Relaxed structures: P63/mmc Zr2N2S(10-10) on Cmcm Al2TiO5(011)

1 cell of Zr2N2S(10-10) on 1 of Al2TiO5(011), with [1-210] along [100]; the film is strained by +4.5% and −0.6% in the plane and −1.0% along its normal. The learned potential PET-MAD placed the film on the substrate, for up to three pairs of terminations. DFT then relaxed up to 6 Å on each side of the interface, with the rest of the substrate held and the rest of the film rigid, and the same atoms of each slab alone.

The interface (24 Al, 32 N, 60 O, 16 S, 12 Ti and 32 Zr atoms), relaxed in r2SCAN+rVV10:
176
Lattice="3.5901 0 0 0 13.4145 0 0 0 60.48" pbc="T T F"
O 1.794 4.045 7.473
O 3.587 6.418 7.816
Ti 3.589 4.654 7.974
Al 1.795 2.239 8.203
O 0 2.455 8.221
O 1.794 0.435 8.389
Al 3.589 7.832 8.89
O 3.589 9.707 8.941
O 1.793 8.042 9.168
Al 1.794 9.977 9.489
O 3.589 4.511 9.758
Ti 1.794 0.113 10.101
O 1.795 2.381 10.057
O 1.794 11.673 10.164
Al 3.59 2.61 10.295
O 0 0.663 10.735
O 0 7.181 10.747
Ti 1.796 7.689 11.286
O 1.794 9.512 11.283
Al 0 5.22 11.42
O 1.795 5.596 11.639
O 0 3.41 11.913
Al 1.795 11.203 12.051
O 1.794 13.104 12.389
O 3.59 11.371 12.462
Al 3.589 13.339 12.791
O 1.795 7.673 13.08
O 0 5.478 13.351
Al 1.795 5.852 13.597
O 0 1.543 13.677
Ti 0 3.376 13.727
O 1.795 10.405 14.059
O 1.795 3.897 14.266
Ti 0 10.926 14.598
O 0 12.759 14.648
Al 1.795 8.45 14.728
O 0 8.825 14.973
O 1.795 6.629 15.245
Al 0 0.966 15.48
O 0 2.931 15.815
O 1.795 1.199 15.862
Al 1.795 3.164 16.197
O 0 10.915 16.432
O 1.795 8.72 16.703
Al 0 9.095 16.949
O 1.795 4.785 17.029
Ti 1.795 6.619 17.078
O 0 0.233 17.411
O 0 7.14 17.617
Ti 1.795 0.754 17.95
O 1.795 2.587 18
Al 0 11.693 18.08
O 1.795 12.067 18.325
O 0 9.872 18.596
Al 1.795 4.209 18.831
O 0 4.442 19.214
O 1.795 6.174 19.167
Al 0 6.407 19.549
O 1.795 0.744 19.784
O 0 11.963 20.055
Al 1.795 12.337 20.3
O 0 8.028 20.38
Ti 0 9.861 20.43
O 1.795 3.476 20.763
O 1.795 10.383 20.969
Ti 0 3.997 21.302
Al 1.795 1.521 21.431
O 0 5.83 21.352
O 0 1.895 21.677
O 1.795 13.118 21.911
Al 3.589 7.446 22.232
O 1.794 7.669 22.644
O 3.589 9.398 22.56
Al 1.794 9.589 22.965
O 0 3.949 23.149
O 1.794 1.785 23.399
Al 3.589 2.153 23.675
O 1.796 11.27 23.697
Ti 1.795 13.108 23.703
O 0 0.21 24.227
O 0.001 6.697 24.313
Al 3.59 4.697 24.781
Ti 1.796 7.27 24.911
O 1.796 9.113 24.855
O 1.794 4.981 25.019
O 0 2.816 25.393
Al 1.796 10.826 25.498
O 1.794 12.806 25.731
O 0.001 11.084 25.916
Al 3.59 12.935 26.031
O 1.796 6.991 26.654
Al 1.797 5.208 26.837
O 0.002 4.926 26.858
O 0 0.807 27.286
Ti 0 2.805 27.288
O 1.795 3.483 27.648
S 1.795 11.619 28.4
Zr 3.59 0.256 29.32
N 3.59 2.434 29.295
N 3.589 7.832 29.321
Zr 3.589 9.886 29.463
Zr 1.794 2.958 30.244
N 1.794 0.738 30.343
Zr 1.794 7.305 30.265
N 1.794 9.448 30.486
S 0 5.063 31.03
S 3.59 11.819 31.465
Zr 1.794 0.346 32.413
N 1.795 2.613 32.354
N 1.795 7.532 32.401
Zr 1.795 9.833 32.498
N 3.59 0.846 33.433
Zr 0 3.075 33.401
Zr 0 7.066 33.406
N 0 9.308 33.456
S 1.796 5.072 34.462
S 1.795 11.779 34.453
Zr 3.589 0.359 35.49
N 0.001 2.601 35.495
N 3.59 7.543 35.493
Zr 0 9.784 35.487
N 1.795 0.835 36.519
Zr 1.796 3.077 36.524
Zr 1.794 7.066 36.522
N 1.795 9.309 36.517
S 0.001 5.072 37.558
S 3.59 11.779 37.55
Zr 1.794 0.359 38.587
N 1.796 2.601 38.592
N 1.794 7.543 38.59
Zr 1.795 9.784 38.584
N 3.59 0.835 39.616
Zr 0.001 3.077 39.621
Zr 3.589 7.066 39.618
N 3.59 9.309 39.614
S 1.795 11.779 40.647
S 1.796 5.072 40.655
Zr 3.589 0.359 41.684
N 0.001 2.601 41.688
N 3.59 7.543 41.686
Zr 0 9.784 41.681
N 1.795 0.835 42.712
Zr 1.796 3.077 42.718
Zr 1.794 7.066 42.715
N 1.795 9.309 42.71
S 3.59 11.779 43.743
S 0.001 5.072 43.752
Zr 1.794 0.359 44.78
N 1.796 2.601 44.785
N 1.794 7.543 44.783
Zr 1.795 9.784 44.777
N 3.59 0.835 45.809
Zr 0.001 3.077 45.814
Zr 3.589 7.066 45.812
N 3.59 9.309 45.807
S 1.796 5.072 46.848
S 1.795 11.779 46.84
N 3.588 7.551 47.849
Zr 3.589 0.362 47.911
N 3.589 2.595 47.852
Zr 3.589 9.787 47.907
Zr 1.793 3.11 48.829
Zr 1.792 7.04 48.825
N 1.794 0.846 48.941
N 1.794 9.301 48.938
S 3.585 5.072 49.824
S 3.589 11.78 50.305
N 1.787 2.776 50.875
N 1.79 7.371 50.871
Zr 1.789 0.611 51.083
Zr 1.792 9.537 51.082
Zr 3.581 3.236 51.878
Zr 3.585 6.912 51.874
N 3.583 1.173 52.063
N 3.587 8.975 52.061
S 1.789 5.079 53.032

The strained slab of P63/mmc Zr2N2S(10-10) alone (32 N, 16 S and 32 Zr atoms), relaxed in r2SCAN+rVV10:
80
Lattice="3.5901 0 0 0 13.4145 0 0 0 38.4" pbc="T T F"
S 1.795 11.75 6.804
N 3.59 2.24 7.803
N 3.59 7.844 7.801
Zr 3.59 0.173 7.97
Zr 3.589 9.911 7.969
Zr 1.795 2.798 8.776
Zr 1.795 7.286 8.774
N 1.795 0.627 8.981
N 1.795 9.456 8.979
S 0.001 5.042 9.556
S 0 11.749 10.037
N 1.796 2.564 10.915
N 1.796 7.518 10.912
Zr 1.796 0.291 11.025
Zr 1.796 9.792 11.024
Zr 0.001 3.048 11.94
Zr 0.001 7.034 11.937
N 0.001 0.809 12.001
N 0.001 9.273 11.998
S 1.798 5.041 13.011
S 1.797 11.748 13.003
Zr 0.001 0.328 14.04
N 0.003 2.57 14.044
N 0.002 7.511 14.042
Zr 0.002 9.753 14.037
N 1.797 0.804 15.068
Zr 1.798 3.046 15.074
Zr 1.796 7.035 15.071
N 1.797 9.278 15.066
S 0.003 5.041 16.108
S 0.002 11.748 16.099
Zr 1.796 0.328 17.136
N 1.798 2.57 17.141
N 1.797 7.511 17.139
Zr 1.797 9.753 17.133
N 0.002 0.804 18.165
Zr 0.003 3.046 18.17
Zr 0.001 7.035 18.168
N 0.002 9.278 18.163
S 1.798 5.041 19.204
S 1.797 11.748 19.196
Zr 0.001 0.328 20.233
N 0.003 2.57 20.237
N 0.002 7.511 20.236
Zr 0.002 9.753 20.23
N 1.797 0.804 21.261
Zr 1.798 3.046 21.267
Zr 1.796 7.035 21.264
N 1.797 9.278 21.26
S 0.003 5.041 22.301
S 0.002 11.748 22.293
Zr 1.796 0.328 23.33
N 1.798 2.57 23.334
N 1.797 7.511 23.332
Zr 1.797 9.753 23.326
N 0.002 0.804 24.358
Zr 0.003 3.046 24.363
Zr 0.001 7.035 24.361
N 0.002 9.278 24.356
S 1.798 5.041 25.397
S 1.797 11.748 25.389
N 0.001 2.563 26.401
N 0 7.519 26.399
Zr 0.001 0.33 26.46
Zr 0.001 9.756 26.456
Zr 1.795 3.079 27.378
Zr 1.795 7.009 27.375
N 1.797 0.815 27.491
N 1.797 9.27 27.487
S 3.587 5.04 28.373
S 0.001 11.749 28.854
N 1.789 2.745 29.424
N 1.792 7.34 29.42
Zr 1.791 0.58 29.632
Zr 1.794 9.505 29.631
Zr 3.583 3.204 30.427
Zr 3.587 6.88 30.424
N 3.585 1.141 30.612
N 3.589 8.943 30.61
S 1.791 5.048 31.581
